Relaxed structures from a DFT study of these cases:
- a Si vacancy with added 2 H near the interface of SiO2 on 4H-SiC(11-20)
- a Si vacancy near the interface of SiO2 on 4H-SiC(11-20)

They can include metastable forms and reference structures, such as a clean host or a free molecule. Learned potentials proposed many of the starting structures, and made any amorphous part.

A periodic cell (C80H5O57Si106, charge +1), relaxed in r2SCAN:
248
Lattice="10.6618 0 0 0 10.0772 0 0.455 0.5969 26.1351" pbc="T T T"
C 8.101 2.127 0.514
Si 2.801 0.171 0.607
C 2.822 2.092 0.577
C 6.416 9.533 0.606
Si 8.116 0.226 0.701
Si 4.57 5.202 0.706
C 4.549 7.091 0.656
C 10.047 7.235 0.735
Si 6.34 7.638 0.652
C 1.083 9.527 0.747
Si 1.018 2.648 0.755
Si 6.329 2.738 0.754
C 0.93 4.544 0.769
C 6.335 4.61 0.805
Si 9.918 5.367 0.77
Si 1.171 7.683 0.877
Si 5.446 0.165 2.149
Si 9.018 2.743 2.121
Si 0.12 0.186 2.209
C 5.46 2.053 2.25
Si 3.696 2.683 2.169
C 3.682 4.567 2.232
C 7.265 7.123 2.217
Si 3.715 7.727 2.239
Si 9.042 7.785 2.222
C 3.672 9.63 2.188
C 9.009 9.672 2.223
C 0.117 2.07 2.253
C 9.024 4.634 2.259
Si 1.909 5.176 2.275
Si 7.246 5.238 2.293
C 1.979 7.047 2.366
Si 2.796 0.182 3.728
Si 8.124 0.21 3.747
C 2.792 2.073 3.732
C 8.131 2.102 3.714
C 6.352 9.631 3.722
Si 1.008 2.694 3.78
Si 6.35 2.697 3.769
C 1.014 4.575 3.811
C 6.347 4.588 3.806
Si 4.577 5.214 3.767
Si 9.906 5.226 3.793
C 4.608 7.115 3.775
C 9.91 7.128 3.779
Si 1.029 7.732 3.81
Si 6.377 7.748 3.756
C 1.024 9.623 3.757
Si 0.123 0.181 5.291
Si 5.465 0.187 5.275
C 0.125 2.071 5.318
C 5.462 2.077 5.312
Si 3.686 2.705 5.271
Si 9.013 2.706 5.28
C 3.685 4.59 5.309
C 9.016 4.594 5.326
Si 1.907 5.213 5.327
Si 7.241 5.221 5.324
C 1.916 7.109 5.344
C 7.247 7.119 5.31
Si 3.686 7.731 5.294
Si 9.021 7.745 5.309
C 3.681 9.63 5.293
C 9.009 9.636 5.294
Si 2.747 0.244 6.777
Si 8.135 0.183 6.834
C 2.789 2.103 6.822
C 8.129 2.076 6.834
Si 6.357 2.704 6.844
Si 4.582 5.194 6.842
Si 6.37 7.734 6.847
C 1.014 9.628 6.846
C 6.35 9.629 6.835
Si 1.002 2.705 6.854
C 1.016 4.587 6.866
C 6.356 4.589 6.863
Si 9.903 5.221 6.857
C 4.577 7.103 6.853
C 9.912 7.118 6.853
Si 1.024 7.736 6.857
H 4.086 8.969 7.543
C 3.716 9.664 8.329
Si 5.531 0.229 8.393
C 5.472 2.094 8.396
C 10.789 2.07 8.403
Si 3.685 2.691 8.373
Si 9.012 2.696 8.385
C 3.689 4.582 8.395
C 9.022 4.584 8.393
Si 1.898 5.185 8.407
Si 7.248 5.212 8.399
C 1.895 7.093 8.407
C 7.251 7.109 8.385
Si 3.672 7.533 8.433
Si 9.028 7.734 8.391
C 9.014 9.623 8.382
Si 10.786 10.256 8.388
C 2.799 2.032 9.893
C 8.126 2.068 9.928
C 6.368 4.58 9.942
Si 4.593 5.177 9.949
Si 9.913 5.204 9.931
C 4.602 7.082 9.934
C 9.918 7.101 9.927
Si 6.381 7.73 9.923
C 1.016 9.612 9.926
C 6.353 9.622 9.926
Si 2.777 10.221 9.941
Si 8.137 10.251 9.929
Si 1.013 2.678 9.953
Si 6.356 2.697 9.953
C 1.03 4.566 9.95
Si 1.02 7.721 9.953
Si 3.674 2.666 11.445
C 3.685 9.591 11.449
C 5.451 2.064 11.487
C 10.779 2.075 11.516
Si 9.007 2.69 11.474
C 3.696 4.549 11.47
C 9.037 4.577 11.465
Si 1.929 5.199 11.492
Si 7.261 5.207 11.48
C 1.928 7.096 11.47
C 7.28 7.106 11.451
Si 3.701 7.701 11.46
Si 9.052 7.732 11.474
C 9.013 9.619 11.461
Si 5.452 10.252 11.47
Si 10.786 10.255 11.489
C 2.74 2.027 12.92
C 4.65 7.027 12.916
C 8.089 2.044 13.002
C 6.381 4.567 13.029
Si 4.599 5.148 13.024
Si 9.951 5.227 12.987
C 9.953 7.11 13.014
Si 1.072 7.736 13.031
Si 6.385 7.735 12.972
C 1.002 9.613 13.018
C 6.306 9.626 12.997
Si 2.766 10.227 13.001
Si 8.087 10.225 13.002
Si 1.022 2.719 13.077
Si 6.336 2.685 13.055
C 1.083 4.616 13.06
Si 3.858 7.672 14.42
Si 3.57 2.587 14.454
Si 8.977 2.728 14.456
C 9.038 4.607 14.49
Si 7.288 5.295 14.514
C 2.075 7.2 14.545
C 7.262 7.155 14.514
Si 9.021 7.698 14.547
C 3.724 9.514 14.488
C 8.989 9.553 14.479
Si 10.698 10.214 14.529
C 5.359 2.034 14.579
C 10.722 2.032 14.599
C 3.725 4.49 14.603
Si 1.993 5.319 14.619
Si 5.451 10.216 14.599
H 8.498 9.933 15.384
H 2.862 2.066 15.637
O 0.96 5.045 15.84
O 4.76 7.254 15.75
O 3.056 9.475 15.808
O 6.202 9.457 15.848
O 5.463 2.684 15.893
O 6.435 4.996 15.871
Si 10.015 5.306 15.936
O 9.704 6.917 15.865
O 0.559 9.458 15.876
O 8.446 2.331 15.971
O 0.334 2.424 16.005
Si 4.986 4.278 16.013
Si 6.297 7.81 15.995
Si 1.782 8.4 15.981
Si 9.676 2.792 16.961
O 9.594 4.414 17.232
O 4.349 4.617 17.44
O 6.947 7.469 17.441
O 1.657 7.593 17.359
O 9.671 2.045 18.354
Si 7.169 8.112 18.931
Si 4.55 4.277 19.004
Si 1.731 7.785 18.963
O 8.612 8.863 18.974
O 5.859 9.046 19.143
O 3.31 8.029 19.218
O 3.992 2.81 19.29
O 6.12 4.315 19.359
O 0.633 8.914 19.358
O 3.718 10.427 19.619
O 1.398 6.465 19.848
Si 9.308 2.098 19.928
O 3.751 5.321 19.913
Si 4.411 9.016 19.857
Si 9.836 9.198 20.008
Si 3.296 1.736 20.245
O 1.703 1.98 20.245
O 7.757 2.437 20.162
O 7.2 7.075 20.162
O 9.684 0.648 20.483
O 10.164 3.199 20.739
Si 6.873 3.688 20.651
Si 2.464 5.697 20.809
Si 0.989 2.968 21.307
O 7.742 4.852 21.339
O 1.75 4.388 21.409
O 9.722 8.379 21.388
O 4.603 8.638 21.415
Si 7.177 6.336 21.601
O 5.795 3.243 21.747
O 3.707 1.777 21.806
O 3.015 6.608 22.036
O 5.657 6.342 22.174
Si 4.413 7.359 22.386
Si 4.993 2.203 22.663
O 1.009 2.289 22.789
O 8.108 6.988 22.753
Si 8.987 8.342 22.817
O 5.897 0.919 22.979
O 7.993 9.573 23.131
Si 7.19 0.661 23.91
O 8.075 2.026 23.922
O 4.42 7.892 23.911
O 4.537 2.899 24.038
O 10.041 3.779 24.044
O 10.134 8.276 23.966
Si 0.856 3.132 24.156
O 2.22 4.024 24.338
O 7.587 4.565 24.429
Si 8.641 3.308 24.729
Si 3.638 3.675 25.11
Si 3.963 8.359 25.37
Si 10.303 8.987 25.396
O 6.474 10.478 25.375
O 4.315 5.104 25.526
Si 7.766 5.805 25.489
O 7.448 7.43 25.462
O 0.972 9.96 25.521
O 3.872 9.998 25.476
O 9.153 10.123 25.523
O 0.755 2.456 25.633
H 6.01 2.888 25.733
O 9.375 5.663 25.672
O 2.475 7.749 25.702
H 1.912 5.537 26.033

A periodic cell (C80H5O57Si106, charge +1), relaxed in r2SCAN:
248
Lattice="10.6618 0 0 0 10.0772 0 0.455 0.5969 26.1351" pbc="T T T"
C 8.107 2.123 0.514
Si 2.807 0.167 0.607
C 2.828 2.087 0.579
C 4.555 7.087 0.649
Si 6.346 7.633 0.646
C 6.422 9.529 0.603
Si 8.122 0.222 0.699
Si 4.575 5.198 0.705
C 10.053 7.231 0.73
C 1.089 9.524 0.746
Si 1.024 2.643 0.757
Si 6.334 2.734 0.755
C 0.936 4.54 0.771
C 6.34 4.605 0.804
Si 9.924 5.362 0.77
Si 1.178 7.679 0.869
Si 5.452 0.16 2.147
Si 9.024 2.739 2.122
Si 0.128 0.183 2.209
C 5.466 2.048 2.25
Si 3.702 2.678 2.172
C 3.688 4.561 2.231
C 7.273 7.117 2.211
Si 3.723 7.723 2.232
Si 9.049 7.782 2.216
C 3.678 9.626 2.186
C 9.017 9.668 2.22
C 0.123 2.067 2.256
C 9.031 4.63 2.259
Si 1.916 5.172 2.274
Si 7.253 5.233 2.292
C 1.986 7.043 2.357
Si 2.805 0.178 3.732
Si 8.131 0.206 3.745
C 2.798 2.069 3.734
C 8.139 2.098 3.715
Si 6.383 7.742 3.746
C 6.361 9.625 3.717
Si 1.017 2.69 3.783
Si 6.356 2.69 3.77
C 1.021 4.571 3.814
C 6.354 4.581 3.805
Si 4.583 5.206 3.766
Si 9.913 5.222 3.793
C 4.615 7.107 3.763
C 9.919 7.124 3.774
Si 1.037 7.731 3.796
C 1.03 9.621 3.757
Si 0.136 0.184 5.295
Si 5.471 0.176 5.272
C 0.136 2.076 5.327
C 5.468 2.067 5.311
Si 3.69 2.688 5.281
Si 9.019 2.702 5.284
C 3.692 4.58 5.312
C 9.025 4.588 5.328
Si 1.92 5.211 5.325
Si 7.247 5.214 5.324
C 1.928 7.106 5.327
C 7.259 7.111 5.297
Si 3.706 7.736 5.283
Si 9.023 7.745 5.295
C 3.694 9.621 5.285
C 9.018 9.636 5.295
Si 2.807 0.174 6.823
Si 8.132 0.182 6.833
C 2.8 2.069 6.834
C 8.131 2.073 6.836
Si 6.354 2.69 6.848
Si 4.589 5.199 6.84
C 4.609 7.095 6.812
C 9.904 7.113 6.846
Si 0.995 7.74 6.794
Si 6.383 7.736 6.826
C 1.023 9.621 6.847
C 6.356 9.623 6.828
Si 1.024 2.697 6.865
C 1.034 4.609 6.885
C 6.359 4.579 6.864
Si 9.906 5.216 6.858
Si 3.822 7.72 8.348
C 5.462 2.071 8.395
C 10.793 2.071 8.409
Si 3.684 2.686 8.376
Si 9.012 2.692 8.386
C 3.694 4.591 8.395
C 9.023 4.582 8.394
Si 1.926 5.184 8.43
Si 7.246 5.21 8.397
C 7.25 7.108 8.379
C 1.914 7.151 8.369
Si 9.017 7.74 8.381
C 3.692 9.605 8.376
C 9.013 9.624 8.383
Si 5.474 10.256 8.377
Si 10.784 10.254 8.39
H 2.042 8.206 8.697
C 2.789 2.06 9.908
C 8.123 2.069 9.929
Si 6.346 2.689 9.946
C 6.364 4.578 9.94
Si 4.593 5.198 9.942
Si 9.902 5.199 9.934
C 4.596 7.095 9.908
C 9.888 7.096 9.932
Si 6.379 7.733 9.924
C 1.008 9.612 9.943
C 6.347 9.621 9.924
Si 2.801 10.248 9.935
Si 8.124 10.253 9.927
Si 1.014 2.689 9.959
C 1.03 4.591 9.955
Si 0.941 7.725 10.053
Si 3.705 7.72 11.442
C 5.446 2.069 11.49
C 10.775 2.086 11.52
Si 3.67 2.679 11.451
Si 8.999 2.691 11.476
C 3.697 4.564 11.472
C 9.033 4.579 11.468
Si 1.93 5.201 11.505
Si 7.254 5.206 11.48
C 1.926 7.098 11.481
C 7.27 7.105 11.456
Si 9.03 7.74 11.489
C 3.678 9.605 11.467
C 9.004 9.625 11.466
Si 5.446 10.255 11.47
Si 10.776 10.267 11.499
C 2.736 2.037 12.927
C 4.641 7.038 12.909
C 8.084 2.05 13.006
C 6.376 4.572 13.031
Si 4.596 5.159 13.026
Si 9.946 5.231 12.991
C 9.948 7.116 13.018
Si 1.065 7.747 13.049
Si 6.376 7.741 12.973
C 0.996 9.622 13.026
C 6.302 9.632 13.001
Si 2.763 10.236 13.011
Si 8.08 10.231 13.008
Si 1.018 2.725 13.084
Si 6.33 2.689 13.056
C 1.078 4.622 13.067
Si 3.853 7.682 14.418
Si 3.567 2.595 14.46
Si 8.971 2.733 14.461
C 9.034 4.612 14.494
Si 7.284 5.3 14.516
C 7.256 7.16 14.514
C 3.717 9.523 14.498
C 8.984 9.559 14.485
Si 10.693 10.221 14.538
C 5.355 2.04 14.582
C 10.717 2.038 14.604
C 3.722 4.499 14.606
Si 1.991 5.325 14.626
C 2.071 7.206 14.551
Si 9.013 7.704 14.553
Si 5.446 10.222 14.603
H 8.491 9.938 15.39
H 2.86 2.076 15.646
O 4.755 7.257 15.745
O 0.955 5.052 15.845
O 3.058 9.476 15.824
O 5.461 2.691 15.896
O 6.432 5.003 15.874
Si 10.01 5.312 15.941
O 9.698 6.923 15.868
O 0.559 9.465 15.883
O 6.197 9.462 15.851
O 8.442 2.337 15.976
O 0.329 2.432 16.01
Si 4.983 4.285 16.016
Si 6.291 7.814 15.996
Si 1.781 8.406 15.99
Si 9.672 2.798 16.966
O 9.588 4.42 17.237
O 4.346 4.622 17.443
O 6.944 7.471 17.44
O 1.652 7.591 17.362
O 9.67 2.05 18.358
Si 7.168 8.115 18.93
Si 4.549 4.275 19.006
Si 1.731 7.783 18.967
O 8.613 8.863 18.971
O 5.859 9.049 19.14
O 3.312 8.026 19.215
O 3.992 2.807 19.286
O 6.119 4.313 19.358
O 0.634 8.915 19.357
O 3.712 10.424 19.619
Si 9.307 2.098 19.932
O 3.748 5.316 19.917
O 1.398 6.465 19.852
Si 4.41 9.016 19.855
Si 9.836 9.197 20.006
Si 3.296 1.735 20.244
O 1.704 1.982 20.246
O 7.755 2.436 20.164
O 7.199 7.077 20.16
O 9.683 0.646 20.483
O 10.163 3.196 20.745
Si 6.873 3.688 20.651
Si 2.463 5.695 20.814
Si 0.989 2.966 21.311
O 7.745 4.852 21.333
O 1.746 4.388 21.415
O 9.723 8.376 21.384
O 4.605 8.635 21.412
Si 7.179 6.335 21.599
O 3.711 1.777 21.803
O 5.796 3.247 21.75
O 3.017 6.607 22.038
O 5.659 6.339 22.17
Si 4.417 7.357 22.384
Si 4.997 2.202 22.662
O 1.014 2.283 22.792
O 8.111 6.986 22.75
Si 8.99 8.339 22.815
O 5.903 0.918 22.975
O 7.997 9.571 23.128
Si 7.195 0.658 23.907
O 8.081 2.023 23.921
O 4.429 7.892 23.907
O 4.54 2.892 24.04
O 10.046 3.775 24.044
O 10.139 8.274 23.962
Si 0.861 3.127 24.158
O 2.225 4.019 24.339
O 7.593 4.561 24.427
Si 8.647 3.304 24.73
Si 3.643 3.669 25.111
Si 3.97 8.357 25.367
Si 10.308 8.984 25.392
O 6.479 10.474 25.372
O 4.32 5.099 25.525
Si 7.772 5.8 25.488
O 7.454 7.425 25.457
O 0.977 9.957 25.519
O 3.878 9.996 25.474
O 9.158 10.12 25.52
O 0.76 2.453 25.636
H 6.016 2.883 25.733
O 9.381 5.657 25.672
O 2.481 7.747 25.694
H 1.919 5.532 26.035

A periodic cell (C80H5O57Si106, charge +1), relaxed in r2SCAN:
248
Lattice="10.6618 0 0 0 10.0772 0 0.455 0.5969 26.1351" pbc="T T T"
C 8.108 2.113 0.517
Si 2.809 0.158 0.609
C 2.829 2.077 0.579
Si 6.345 7.625 0.648
C 6.422 9.52 0.605
Si 8.123 0.213 0.701
Si 4.576 5.189 0.705
C 4.554 7.078 0.652
C 10.053 7.219 0.733
Si 1.025 2.63 0.756
Si 6.335 2.725 0.755
C 0.935 4.527 0.77
C 6.34 4.597 0.803
Si 9.924 5.351 0.77
C 1.093 9.51 0.753
Si 1.178 7.666 0.871
Si 5.454 0.152 2.149
Si 9.024 2.728 2.123
Si 0.128 0.171 2.213
Si 3.704 2.67 2.171
C 3.689 4.553 2.232
C 7.272 7.108 2.213
Si 3.722 7.713 2.236
Si 9.047 7.769 2.217
C 3.679 9.617 2.189
C 9.018 9.656 2.225
C 5.468 2.04 2.251
C 0.125 2.052 2.258
C 9.03 4.618 2.259
Si 1.915 5.157 2.272
Si 7.252 5.224 2.292
C 1.986 7.029 2.36
Si 2.812 0.172 3.734
Si 8.133 0.196 3.747
C 2.801 2.062 3.735
C 8.141 2.087 3.718
C 6.365 9.617 3.72
Si 1.019 2.67 3.785
Si 6.357 2.685 3.772
C 1.017 4.552 3.81
C 6.353 4.575 3.804
Si 4.583 5.204 3.767
Si 9.91 5.206 3.794
C 4.612 7.105 3.769
C 9.915 7.111 3.777
Si 1.033 7.712 3.796
Si 6.382 7.733 3.752
C 1.036 9.601 3.769
Si 0.125 0.151 5.283
Si 5.48 0.175 5.275
C 0.14 2.037 5.337
C 5.47 2.066 5.311
Si 3.698 2.698 5.277
Si 9.017 2.686 5.29
C 3.696 4.582 5.309
C 9.02 4.573 5.324
Si 1.922 5.181 5.318
Si 7.24 5.207 5.327
C 1.931 7.088 5.319
C 7.25 7.105 5.305
Si 3.714 7.73 5.302
Si 9.012 7.729 5.297
C 3.697 9.622 5.285
C 9.021 9.619 5.307
Si 2.872 0.237 6.818
Si 8.124 0.182 6.844
C 2.81 2.099 6.831
C 8.128 2.074 6.84
C 4.586 7.108 6.839
C 9.887 7.098 6.848
Si 1 7.537 6.819
Si 6.363 7.735 6.841
C 6.353 9.624 6.83
Si 1.021 2.695 6.867
Si 6.349 2.695 6.855
C 1.022 4.585 6.868
C 6.354 4.584 6.865
Si 4.582 5.213 6.852
Si 9.892 5.19 6.86
C 1.05 9.671 6.899
H 1.484 8.982 7.657
Si 10.741 0.245 8.449
C 5.462 2.074 8.397
C 10.782 2.105 8.417
Si 3.69 2.705 8.388
Si 8.998 2.71 8.395
C 3.693 4.59 8.394
C 9.014 4.592 8.398
Si 1.918 5.197 8.417
Si 7.238 5.221 8.402
C 1.911 7.106 8.392
C 7.247 7.117 8.382
Si 3.707 7.732 8.373
Si 9.018 7.741 8.402
C 3.683 9.629 8.372
C 9.007 9.632 8.386
Si 5.469 10.258 8.384
C 2.786 2.077 9.908
C 8.117 2.079 9.932
Si 6.341 2.701 9.95
C 6.357 4.59 9.94
Si 4.583 5.218 9.939
Si 9.91 5.22 9.936
C 4.584 7.113 9.903
C 9.915 7.116 9.926
Si 1.018 7.739 9.948
Si 6.363 7.74 9.924
C 1.006 9.639 9.933
C 6.341 9.629 9.925
Si 2.792 10.264 9.928
Si 8.113 10.262 9.937
Si 1.014 2.711 9.973
C 1.026 4.594 9.953
C 7.273 7.118 11.449
Si 3.701 7.729 11.441
C 5.442 2.081 11.49
C 10.772 2.095 11.522
Si 3.667 2.696 11.451
Si 8.999 2.706 11.478
C 3.693 4.578 11.47
C 9.031 4.593 11.465
Si 1.928 5.225 11.495
Si 7.252 5.221 11.478
C 1.925 7.121 11.464
Si 9.043 7.749 11.476
C 3.673 9.618 11.46
C 9.003 9.636 11.464
Si 5.439 10.267 11.47
Si 10.777 10.273 11.497
C 2.733 2.05 12.925
C 4.643 7.051 12.908
C 8.082 2.062 13.005
C 6.375 4.585 13.029
Si 4.594 5.173 13.022
Si 9.946 5.245 12.988
C 9.948 7.128 13.013
Si 1.068 7.758 13.028
Si 6.379 7.753 12.968
C 0.995 9.634 13.023
C 6.3 9.644 12.998
Si 2.761 10.248 13.005
Si 8.078 10.242 13.005
Si 1.016 2.74 13.082
Si 6.328 2.703 13.054
C 1.077 4.637 13.061
Si 3.852 7.694 14.413
Si 3.564 2.608 14.457
Si 8.97 2.746 14.459
C 9.033 4.625 14.491
Si 7.283 5.314 14.513
C 2.07 7.22 14.541
C 7.257 7.173 14.511
Si 9.015 7.716 14.546
C 3.716 9.535 14.493
C 8.983 9.572 14.482
Si 10.693 10.232 14.533
C 5.353 2.052 14.579
C 10.716 2.051 14.603
C 3.721 4.512 14.604
Si 1.989 5.34 14.619
Si 5.444 10.234 14.599
H 8.491 9.948 15.387
H 2.86 2.089 15.644
O 4.754 7.271 15.744
O 0.955 5.065 15.84
O 3.055 9.489 15.818
O 6.196 9.475 15.849
O 5.462 2.704 15.893
O 6.43 5.017 15.873
Si 10.01 5.324 15.936
O 9.698 6.936 15.865
O 0.556 9.475 15.88
O 0.33 2.444 16.009
O 8.441 2.35 15.975
Si 4.982 4.298 16.012
Si 6.29 7.827 15.991
Si 1.779 8.416 15.98
Si 9.673 2.812 16.963
O 9.591 4.433 17.234
O 4.347 4.625 17.444
O 6.94 7.485 17.438
O 1.659 7.602 17.355
O 9.671 2.062 18.355
Si 7.167 8.123 18.928
Si 4.553 4.264 19.001
Si 1.737 7.779 18.959
O 8.614 8.867 18.974
O 5.858 9.06 19.147
O 3.321 8.005 19.218
O 4.023 2.781 19.272
O 6.122 4.317 19.361
O 0.641 8.909 19.36
O 3.681 10.406 19.622
O 1.399 6.457 19.841
Si 9.31 2.1 19.928
O 3.739 5.283 19.925
Si 4.407 9.011 19.855
Si 9.842 9.198 20.003
Si 3.299 1.733 20.235
O 1.712 2.01 20.236
O 7.757 2.432 20.165
O 7.196 7.083 20.157
O 9.694 0.649 20.476
O 10.159 3.196 20.749
Si 6.876 3.687 20.65
Si 2.458 5.692 20.813
Si 0.988 2.974 21.311
O 7.748 4.854 21.331
O 1.728 4.401 21.436
O 9.727 8.38 21.385
O 4.607 8.637 21.414
Si 7.179 6.336 21.593
O 3.716 1.775 21.795
O 5.805 3.244 21.755
O 3.017 6.609 22.032
O 5.66 6.338 22.167
Si 4.417 7.355 22.38
Si 4.999 2.198 22.658
O 8.112 6.984 22.747
O 1.016 2.277 22.788
Si 8.992 8.335 22.813
O 5.901 0.912 22.977
O 7.999 9.565 23.133
Si 7.193 0.651 23.908
O 8.081 2.014 23.925
O 4.428 7.883 23.907
O 4.54 2.883 24.038
O 10.048 3.766 24.048
O 10.14 8.266 23.963
Si 0.863 3.116 24.157
O 2.225 4.01 24.343
O 7.593 4.552 24.428
Si 8.648 3.295 24.73
Si 3.644 3.66 25.11
Si 3.97 8.346 25.367
Si 10.309 8.973 25.394
O 6.479 10.467 25.375
O 4.32 5.089 25.526
Si 7.772 5.792 25.487
O 7.454 7.417 25.459
O 0.978 9.946 25.528
O 3.877 9.986 25.476
O 9.16 10.11 25.525
O 0.762 2.439 25.635
H 6.018 2.873 25.733
O 9.38 5.649 25.672
O 2.482 7.735 25.697
H 1.917 5.519 26.033

A periodic cell (C80H5O57Si106, charge +1), relaxed in r2SCAN:
248
Lattice="10.6618 0 0 0 10.0772 0 0.455 0.5969 26.1351" pbc="T T T"
C 8.103 2.119 0.515
Si 2.802 0.164 0.605
C 2.823 2.085 0.577
Si 6.343 7.63 0.649
C 6.418 9.525 0.605
Si 8.118 0.219 0.701
Si 4.572 5.195 0.704
C 4.552 7.084 0.652
C 10.05 7.228 0.734
C 1.085 9.52 0.747
Si 1.019 2.64 0.755
Si 6.33 2.731 0.754
C 0.932 4.537 0.77
C 6.337 4.603 0.804
Si 9.921 5.359 0.771
Si 1.174 7.676 0.875
Si 5.448 0.157 2.147
Si 9.019 2.736 2.122
Si 0.123 0.179 2.209
C 5.461 2.045 2.249
Si 3.697 2.676 2.168
C 3.685 4.56 2.23
C 7.27 7.114 2.215
Si 3.719 7.719 2.235
Si 9.046 7.777 2.221
C 3.674 9.623 2.185
C 9.012 9.664 2.223
C 0.119 2.063 2.254
C 9.027 4.626 2.26
Si 1.911 5.169 2.274
Si 7.249 5.23 2.293
C 1.983 7.04 2.364
Si 2.797 0.176 3.724
Si 8.127 0.202 3.747
C 2.792 2.067 3.731
C 8.133 2.094 3.715
C 6.357 9.621 3.719
Si 1.009 2.687 3.781
Si 6.351 2.688 3.768
C 1.016 4.568 3.811
C 6.349 4.578 3.805
Si 4.579 5.207 3.765
Si 9.909 5.218 3.794
C 4.612 7.108 3.77
C 9.915 7.12 3.778
Si 1.034 7.726 3.808
Si 6.382 7.737 3.752
C 1.025 9.616 3.757
Si 0.126 0.175 5.295
Si 5.466 0.174 5.268
C 0.125 2.065 5.321
C 5.462 2.064 5.309
Si 3.687 2.697 5.27
Si 9.012 2.697 5.283
C 3.688 4.582 5.306
C 9.019 4.584 5.327
Si 1.911 5.208 5.326
Si 7.244 5.206 5.325
C 1.924 7.104 5.341
C 7.257 7.105 5.305
Si 3.695 7.73 5.29
Si 9.027 7.737 5.307
C 3.689 9.621 5.281
C 9.008 9.628 5.298
Si 2.778 0.233 6.763
Si 8.129 0.176 6.839
C 2.791 2.095 6.822
C 8.124 2.067 6.837
Si 6.346 2.678 6.848
Si 4.587 5.183 6.837
C 4.603 7.09 6.821
Si 6.38 7.722 6.835
C 1.026 9.626 6.847
C 6.34 9.61 6.831
Si 1.005 2.7 6.855
C 1.021 4.585 6.868
C 6.356 4.568 6.866
Si 9.906 5.215 6.857
C 9.918 7.113 6.854
Si 1.029 7.729 6.852
C 5.442 2.039 8.395
C 10.789 2.076 8.407
Si 3.675 2.691 8.377
Si 9.009 2.694 8.386
C 3.693 4.581 8.393
C 9.022 4.582 8.394
Si 1.906 5.193 8.406
Si 7.247 5.204 8.398
C 1.933 7.103 8.401
C 7.254 7.102 8.382
Si 3.756 7.54 8.377
Si 9.031 7.733 8.389
H 2.754 8.973 8.391
C 9.014 9.622 8.383
C 3.627 9.659 8.379
Si 5.485 10.227 8.38
Si 10.789 10.262 8.393
C 2.783 2.092 9.921
C 8.117 2.066 9.928
Si 6.341 2.678 9.948
C 6.362 4.568 9.938
Si 4.592 5.181 9.948
Si 9.912 5.214 9.93
C 4.609 7.086 9.926
C 9.926 7.111 9.925
Si 6.386 7.722 9.927
C 1.018 9.632 9.939
C 6.335 9.61 9.924
Si 8.125 10.25 9.924
Si 2.77 0.232 9.997
Si 1 2.704 9.962
C 1.027 4.587 9.951
Si 1.033 7.731 9.953
C 5.443 2.07 11.493
C 10.771 2.085 11.521
Si 3.67 2.694 11.463
Si 8.999 2.695 11.475
C 3.696 4.57 11.478
C 9.035 4.583 11.463
Si 1.927 5.214 11.495
Si 7.258 5.204 11.478
C 1.93 7.109 11.472
C 7.283 7.103 11.452
Si 3.7 7.718 11.452
Si 9.053 7.737 11.473
C 3.678 9.611 11.473
C 9.001 9.624 11.462
Si 5.444 10.257 11.477
Si 10.774 10.264 11.493
C 2.735 2.041 12.931
C 4.649 7.044 12.913
C 8.084 2.052 13.005
C 6.378 4.575 13.03
Si 4.598 5.166 13.028
Si 9.949 5.235 12.987
C 9.953 7.118 13.014
Si 1.071 7.748 13.033
Si 6.386 7.742 12.971
C 0.995 9.625 13.023
C 6.305 9.633 13.001
Si 2.76 10.24 13.021
Si 8.082 10.232 13.005
Si 1.015 2.731 13.082
Si 6.331 2.693 13.057
C 1.08 4.627 13.062
Si 3.856 7.684 14.42
Si 3.567 2.6 14.463
Si 8.972 2.736 14.459
C 9.036 4.615 14.491
Si 7.288 5.303 14.514
C 2.074 7.21 14.546
C 7.261 7.163 14.513
Si 9.02 7.705 14.546
C 3.719 9.526 14.503
C 8.986 9.561 14.482
Si 10.694 10.223 14.534
C 5.355 2.043 14.583
C 10.717 2.041 14.603
C 3.724 4.503 14.606
Si 1.991 5.33 14.62
Si 5.448 10.225 14.604
H 8.492 9.938 15.387
H 2.862 2.081 15.65
O 4.76 7.26 15.747
O 0.958 5.054 15.841
O 3.061 9.475 15.829
O 5.462 2.695 15.896
O 6.435 5.005 15.873
Si 10.013 5.314 15.937
O 9.703 6.926 15.865
O 0.561 9.468 15.879
O 6.201 9.464 15.851
O 8.441 2.341 15.973
O 0.329 2.434 16.009
Si 4.986 4.29 16.016
Si 6.296 7.816 15.994
Si 1.781 8.405 15.986
Si 9.671 2.802 16.964
O 9.591 4.423 17.234
O 4.349 4.625 17.444
O 6.947 7.473 17.439
O 1.651 7.592 17.36
O 9.666 2.053 18.355
Si 7.169 8.114 18.93
Si 4.55 4.274 19.005
Si 1.73 7.782 18.965
O 8.612 8.864 18.974
O 5.858 9.047 19.142
O 3.311 8.023 19.215
O 3.994 2.805 19.283
O 6.12 4.312 19.36
O 0.634 8.913 19.359
O 3.71 10.421 19.617
O 1.397 6.462 19.849
Si 9.307 2.098 19.93
O 3.748 5.313 19.918
Si 4.409 9.014 19.855
Si 9.836 9.197 20.007
Si 3.295 1.734 20.241
O 1.704 1.984 20.243
O 7.755 2.433 20.167
O 7.199 7.076 20.16
O 9.687 0.648 20.481
O 10.162 3.197 20.743
Si 6.872 3.686 20.653
Si 2.462 5.694 20.813
Si 0.988 2.967 21.309
O 7.743 4.851 21.336
O 1.745 4.388 21.416
O 9.722 8.378 21.387
O 4.602 8.635 21.413
Si 7.177 6.335 21.599
O 3.709 1.775 21.801
O 5.796 3.244 21.752
O 3.015 6.607 22.038
O 5.657 6.34 22.17
Si 4.414 7.356 22.384
Si 4.994 2.199 22.662
O 1.011 2.283 22.789
O 8.109 6.985 22.751
Si 8.988 8.338 22.816
O 5.898 0.915 22.977
O 7.994 9.568 23.131
Si 7.19 0.655 23.909
O 8.077 2.02 23.922
O 4.424 7.889 23.909
O 4.535 2.89 24.039
O 10.042 3.773 24.044
O 10.136 8.27 23.964
Si 0.857 3.125 24.156
O 2.221 4.018 24.339
O 7.589 4.559 24.428
Si 8.643 3.301 24.73
Si 3.639 3.668 25.11
Si 3.966 8.353 25.369
Si 10.306 8.98 25.395
O 6.475 10.471 25.374
O 4.317 5.097 25.524
Si 7.769 5.798 25.489
O 7.451 7.422 25.46
O 0.975 9.953 25.52
O 3.874 9.993 25.474
O 9.156 10.116 25.523
O 0.757 2.449 25.633
H 6.012 2.881 25.732
O 9.378 5.655 25.672
O 2.478 7.743 25.7
H 1.914 5.53 26.033
